Computed properties of ZrNb3Fe (R3m)

This crystal was built from Ti4Ru (R-3m; itself a constructed crystal) by replacing Ti by Zr, then replacing 75% of the Zr by Nb in an ordered pattern, then replacing Ru by Fe.

Structure relaxed by r2SCAN in the program VASP. Also run on that structure: the hybrid HSE06 (VASP). Relaxed separately: PBEsol (VASP) and the machine-learned potential PET-OMat-S.

Computing times, on virtual CPUs of a shared Intel Xeon server
Method | k-points | One run
r2SCAN (VASP) | 10×10×10 | 4.2 min on 6 CPUs
PBEsol (VASP) | 10×10×10 | 2.9 min on 1 CPU
MS-PBEl (VASP) | 10×10×10 | 13 min on 2 CPUs
revTPSS (VASP) | 10×10×10 | 14 min on 2 CPUs
HSE06 (VASP) | 8×8×8 | 25 min on 16 CPUs
PET-OMat-S | n/a | under 1 s on 1 CPU
One run is the wall time to compute the 5-atom cell from scratch, at fixed geometry with those k-points, plus any analysis of its bands, orbitals and charges, which differs between methods. HSE06 (VASP) takes its exact exchange from every second k-point along each axis.

The properties listed below are for a state with no moment on Fe. HSE06 tends to make a metal's bands too wide and its moments too large, so a GGA is often nearer to measurement. The density of states is a broadened average over interpolated bands, and can be 20% or more from the value at the Fermi level itself.

The crystal is trigonal, R3m (No. 160, hexagonal axes), with a = 4.611 Å, c = 13.815 Å. Its sites are Zr 3a (0, 0, 0.8093); Nb 3a (0, 0, 0.1966), 3a (0, 0, 0.6013), 3a (0, 0, 0.3886); Fe 3a (0, 0, 0.0043).

At 0 K, PET-OMat-S finds no imaginary vibration in a supercell of 40 atoms. In r2SCAN it is unstable against its elements.

Property | Method and value
Formation energy (eV/atom) | r2SCAN gives 0.194, PBEsol gives 0.059, PET-OMat-S gives 0.097
Volume per atom (Å³) | r2SCAN gives 16.96, PBEsol gives 16.47, PET-OMat-S gives 17.37
Bulk modulus (GPa) | PET-OMat-S gives 141
Density of states at E_F (states/eV per atom) | r2SCAN gives 0.95, HSE06 gives 0.81, PBEsol gives 0.93

It has no band gap in r2SCAN, and the states at the Fermi level are mainly Nb d and Fe d. It has none in HSE06 either.